Relaxed structures: Pnma Sr3GeO(010) on P2/c ScNbO4(010)

1 cell of Sr3GeO(010) on 2 of ScNbO4(010), with [100] along [101]; the film is strained by +1.2% and −4.5% in the plane and +1.1% along its normal. The learned potential PET-MAD placed the film on the substrate, for up to three pairs of terminations. DFT then relaxed up to 6 Å on each side of the interface, with the rest of the substrate held and the rest of the film rigid, and the same atoms of each slab alone.

The interface (10 Ge, 16 Nb, 74 O, 16 Sc and 30 Sr atoms), relaxed in r2SCAN+rVV10:
146
Lattice="-4.716 5.0879 0 -4.9193 -5.0879 0 0 0 61.44" pbc="T T F"
O -6.123 -2.276 6.597
O -8.393 -0.251 6.596
O -3.575 -0.251 6.596
O -6.021 2.811 6.597
Sc -4.9 -3.807 7.25
Sc -4.798 1.281 7.25
Nb -7.26 -1.265 7.658
Nb -2.442 -1.265 7.658
O -3.557 -2.783 8.237
O -6.14 0.254 8.232
O -1.322 0.254 8.232
O -3.456 2.305 8.237
O -6.195 -2.28 9.37
O -8.314 -0.255 9.369
O -3.497 -0.255 9.369
O -6.093 2.808 9.37
Nb -7.199 1.275 9.877
Nb -2.382 1.275 9.877
Sc -4.841 -1.272 10.564
Sc -4.74 3.816 10.564
O -3.737 -3 11.006
O -5.952 0.456 11.005
O -1.135 0.456 11.005
O -3.635 2.088 11.006
O -5.998 -2.071 12.258
O -8.506 -0.473 12.258
O -3.688 -0.473 12.258
O -5.896 3.017 12.258
Sc -4.894 -3.816 12.653
Sc -4.792 1.272 12.653
Nb -7.252 -1.272 13.409
Nb -2.434 -1.272 13.409
O -3.521 -2.857 13.856
O -6.166 0.313 13.856
O -1.348 0.313 13.856
O -3.419 2.231 13.856
O -6.216 -2.231 15.047
O -8.287 -0.313 15.047
O -3.47 -0.313 15.047
O -6.115 2.857 15.047
Nb -7.201 1.272 15.494
Nb -2.383 1.272 15.494
Sc -4.843 -1.272 16.25
Sc -4.741 3.816 16.25
O -3.739 -3.017 16.645
O -5.947 0.473 16.645
O -1.13 0.473 16.645
O -3.637 2.071 16.645
O -5.998 -2.071 17.931
O -8.506 -0.473 17.931
O -3.688 -0.473 17.931
O -5.896 3.017 17.931
Sc -4.894 -3.816 18.325
Sc -4.792 1.272 18.325
Nb -7.252 -1.272 19.081
Nb -2.434 -1.272 19.081
O -3.521 -2.857 19.529
O -6.166 0.313 19.529
O -1.348 0.313 19.529
O -3.419 2.231 19.529
O -6.216 -2.231 20.72
O -8.287 -0.313 20.72
O -3.47 -0.313 20.72
O -6.115 2.857 20.72
Nb -7.201 1.272 21.167
Nb -2.383 1.272 21.167
Sc -4.843 -1.272 21.923
Sc -4.741 3.816 21.923
O -3.739 -3.017 22.318
O -5.947 0.473 22.318
O -1.13 0.473 22.318
O -3.637 2.071 22.318
O -5.989 -2.13 23.6
O -8.472 -0.514 23.617
O -3.732 -0.421 23.595
O -5.927 3.041 23.556
Sc -4.876 -3.861 23.956
Sc -4.819 1.32 24.01
Nb -2.496 -1.276 24.706
Nb -7.194 -1.308 24.759
O -3.543 -2.863 25.134
O -6.11 0.236 25.187
O -1.353 0.308 25.193
O -3.531 2.332 25.377
O -6.104 2.801 26.208
O -8.251 -0.293 26.394
O -3.446 -0.344 26.446
O -6.165 -2.352 26.502
Nb -7.231 1.302 26.818
Nb -2.135 1.032 26.973
Sc -4.455 3.36 27.067
Sc -4.904 -1.195 27.651
O -3.543 -2.792 27.948
O -1.103 -0.128 28.006
O -5.928 0.665 27.963
O -3.364 1.99 28.112
O -4.612 -1.054 29.6
Sr -2.379 -1.525 29.841
Sr -4.592 1.188 30.138
Sr -5.195 -1.781 31.889
Ge -7.012 1.4 32.226
Sr -4.221 4.283 32.199
Ge -2.334 1.093 32.267
Sr -2.316 -1.248 34.299
Sr -4.759 1.184 34.4
O -4.719 -1.348 34.736
O -4.569 3.813 34.664
Sr -4.613 -3.845 35.013
Sr -7.103 -1.517 35.031
Sr -4.444 -1.004 37.234
Ge -6.994 1.123 37.235
Ge -2.164 1.188 37.234
Sr -4.923 3.542 37.233
Sr -4.503 -3.843 39.504
Sr -7.127 -1.592 39.45
O -4.718 -1.296 39.778
O -4.616 3.791 39.778
Sr -4.941 1.253 40.049
Sr -2.307 -0.997 40.106
Sr -4.983 -1.59 42.321
Ge -2.352 1.309 42.321
Ge -7.159 1.376 42.321
Sr -4.302 4.042 42.322
Sr -2.307 -0.995 44.54
Sr -4.939 1.255 44.591
O -4.716 -1.296 44.865
O -4.617 3.791 44.865
Sr -4.498 -3.844 45.137
Sr -7.125 -1.592 45.192
Sr -4.444 -1.004 47.408
Ge -6.994 1.123 47.409
Ge -2.164 1.188 47.408
Sr -4.923 3.542 47.407
Sr -4.497 -3.825 49.638
Sr -7.12 -1.642 49.613
O -4.741 -1.331 49.887
O -4.587 3.837 49.981
Sr -4.942 1.192 50.272
Sr -2.337 -1.049 50.353
Ge -7.141 1.505 52.425
Ge -2.548 1.23 52.464
Sr -4.137 4.176 52.455
Sr -5.18 -1.888 52.807
Sr -2.371 -1.079 54.601
Sr -4.992 1.135 54.598
O -4.523 -0.973 54.852

The strained slab of Pnma Sr3GeO(010) alone (10 Ge, 10 O and 30 Sr atoms), relaxed in r2SCAN+rVV10:
50
Lattice="-4.716 5.0879 0 -4.9193 -5.0879 0 0 0 38.4" pbc="T T F"
O -4.466 -1.009 6.657
Sr -2.312 -1.084 6.927
Sr -4.957 1.097 6.928
Sr -5.129 -1.893 8.727
Ge -2.489 1.174 9.082
Ge -7.084 1.471 9.102
Sr -4.117 4.148 9.105
Sr -2.301 -1.123 11.179
Sr -4.87 1.155 11.276
O -4.549 3.802 11.539
O -4.698 -1.358 11.64
Sr -4.498 -3.852 11.897
Sr -7.081 -1.631 11.931
Sr -4.41 -1.03 14.114
Ge -6.959 1.097 14.115
Ge -2.13 1.162 14.114
Sr -4.888 3.516 14.113
Sr -7.093 -1.618 16.331
Sr -4.468 -3.869 16.384
O -4.684 -1.322 16.658
O -4.582 3.765 16.659
Sr -4.907 1.227 16.93
Sr -2.273 -1.023 16.986
Sr -4.949 -1.616 19.201
Ge -2.318 1.283 19.202
Ge -7.124 1.35 19.201
Sr -4.268 4.016 19.202
Sr -2.272 -1.021 21.42
Sr -4.905 1.229 21.471
O -4.682 -1.322 21.745
O -4.583 3.765 21.745
Sr -4.464 -3.87 22.017
Sr -7.091 -1.618 22.072
Sr -4.41 -1.03 24.289
Ge -6.959 1.097 24.29
Ge -2.13 1.162 24.288
Sr -4.888 3.516 24.288
Sr -4.463 -3.851 26.518
Sr -7.086 -1.668 26.493
O -4.706 -1.357 26.767
O -4.553 3.811 26.862
Sr -2.302 -1.075 27.234
Sr -4.908 1.166 27.152
Ge -2.514 1.204 29.344
Ge -7.107 1.479 29.305
Sr -4.103 4.15 29.335
Sr -5.146 -1.914 29.687
Sr -2.337 -1.105 31.481
Sr -4.958 1.109 31.478
O -4.488 -0.999 31.732
